Relaxed structures from a DFT study of the reaction H* + H* → H2(g) (recombinative desorption) at the two atoms of one dimer (Si-H and Si-H) on H-covered Si(001)-2×1, with one Ga atom just under the site

They can include metastable forms and reference structures, such as a clean host or a free molecule. Learned potentials proposed many of the starting structures, and made any amorphous part.

A slab (GaH48Si111, net moment 1 μB), relaxed in r2SCAN+rVV10 with the first 64 atoms held:
160
Lattice="15.3748 0 0 0 15.3748 0 0 0 25" pbc="T T F"
H 1.922 0.789 6
H 5.766 0.789 6
H 9.609 0.789 6
H 13.453 0.789 6
H 1.922 3.055 6
H 5.766 3.055 6
H 9.609 3.055 6
H 13.453 3.055 6
H 1.922 4.633 6
H 5.766 4.633 6
H 9.609 4.633 6
H 13.453 4.633 6
H 1.922 6.899 6
H 5.766 6.899 6
H 9.609 6.899 6
H 13.453 6.899 6
H 1.922 8.476 6
H 5.766 8.476 6
H 9.609 8.476 6
H 13.453 8.476 6
H 1.922 10.742 6
H 5.766 10.742 6
H 9.609 10.742 6
H 13.453 10.742 6
H 1.922 12.32 6
H 5.766 12.32 6
H 9.609 12.32 6
H 13.453 12.32 6
H 1.922 14.586 6
H 5.766 14.586 6
H 9.609 14.586 6
H 13.453 14.586 6
Si 1.922 1.922 6.968
Si 5.766 1.922 6.968
Si 9.609 1.922 6.968
Si 13.453 1.922 6.968
Si 1.922 5.766 6.968
Si 5.766 5.766 6.968
Si 9.609 5.766 6.968
Si 13.453 5.766 6.968
Si 1.922 9.609 6.968
Si 5.766 9.609 6.968
Si 9.609 9.609 6.968
Si 13.453 9.609 6.968
Si 1.922 13.453 6.968
Si 5.766 13.453 6.968
Si 9.609 13.453 6.968
Si 13.453 13.453 6.968
Si 0 1.922 8.327
Si 3.844 1.922 8.327
Si 7.687 1.922 8.327
Si 11.531 1.922 8.327
Si 0 5.766 8.327
Si 3.844 5.766 8.327
Si 7.687 5.766 8.327
Si 11.531 5.766 8.327
Si 0 9.609 8.327
Si 3.844 9.609 8.327
Si 7.687 9.609 8.327
Si 11.531 9.609 8.327
Si 0 13.453 8.327
Si 3.844 13.453 8.327
Si 7.687 13.453 8.327
Si 11.531 13.453 8.327
Si 3.879 0.002 9.687
Si 7.656 0.002 9.687
Si 11.564 0.001 9.683
Si 15.345 0 9.683
Si 3.874 3.841 9.682
Si 7.655 3.847 9.692
Si 11.565 3.841 9.679
Si 15.34 3.843 9.682
Si 3.873 7.689 9.682
Si 7.655 7.684 9.692
Si 11.563 7.689 9.68
Si 15.339 7.689 9.682
Si 3.879 11.529 9.688
Si 7.656 11.529 9.688
Si 11.563 11.53 9.684
Si 15.345 11.531 9.684
Si 1.924 0.002 10.96
Si 9.61 0.007 10.962
Si 1.917 3.845 10.956
Si 9.619 3.862 10.956
Si 1.917 7.688 10.955
Si 9.617 7.667 10.959
Si 1.924 11.53 10.96
Si 9.61 11.522 10.963
Si 5.77 0.009 11.133
Si 13.454 -0.001 11.122
Si 13.451 3.847 11.123
Si 5.755 3.861 11.123
Si 5.755 7.673 11.124
Si 13.451 7.686 11.122
Si 5.771 11.523 11.134
Si 13.454 11.533 11.122
Si 1.925 1.925 12.275
Si 9.618 1.94 12.271
Si 1.891 5.766 12.269
Si 9.601 5.762 12.296
Si 1.924 9.607 12.275
Si 9.616 9.589 12.274
Si 1.923 13.453 12.274
Si 9.612 13.453 12.27
Si 5.768 1.942 12.539
Si 13.46 1.922 12.52
Si 13.447 5.767 12.532
Si 5.769 9.59 12.542
Si 13.458 9.611 12.522
Si 5.763 13.453 12.532
Si 13.456 13.453 12.527
Si 5.73 5.766 12.55
Si 3.696 5.767 13.748
Si 0.11 1.922 13.766
Si 3.733 1.93 13.776
Si 11.435 1.926 13.763
Si 7.811 1.958 13.767
Si 0.093 5.766 13.768
Ga 7.75 5.774 13.813
Si 11.426 5.768 13.761
Si 0.109 9.61 13.765
Si 3.733 9.603 13.776
Si 7.812 9.576 13.773
Si 11.434 9.604 13.764
Si 0.111 13.453 13.769
Si 3.733 13.454 13.773
Si 7.798 13.455 13.759
Si 11.423 13.453 13.766
Si 0.717 0.001 14.988
Si 3.125 0.004 14.99
Si 8.421 0.012 14.992
Si 10.823 0.006 14.989
Si 0.704 3.845 14.988
Si 10.874 3.844 15.019
Si 3.11 3.854 14.987
Si 0.704 7.687 14.988
Si 3.11 7.68 14.988
Si 10.867 7.69 15.022
Si 0.717 11.53 14.988
Si 3.125 11.529 14.99
Si 8.419 11.523 14.993
Si 10.821 11.527 14.99
Si 8.488 3.809 15.113
Si 8.479 7.719 15.123
H 0.18 0 16.381
H 3.658 0.001 16.385
H 7.879 0.009 16.383
H 11.359 0.005 16.383
H 0.162 3.838 16.379
H 11.481 3.836 16.383
H 3.649 3.864 16.38
H 0.161 7.693 16.379
H 3.649 7.671 16.38
H 11.481 7.695 16.383
H 0.18 11.53 16.381
H 3.658 11.533 16.385
H 7.878 11.527 16.384
H 11.358 11.529 16.383
H 8.01 3.666 16.521
H 8.011 7.887 16.531
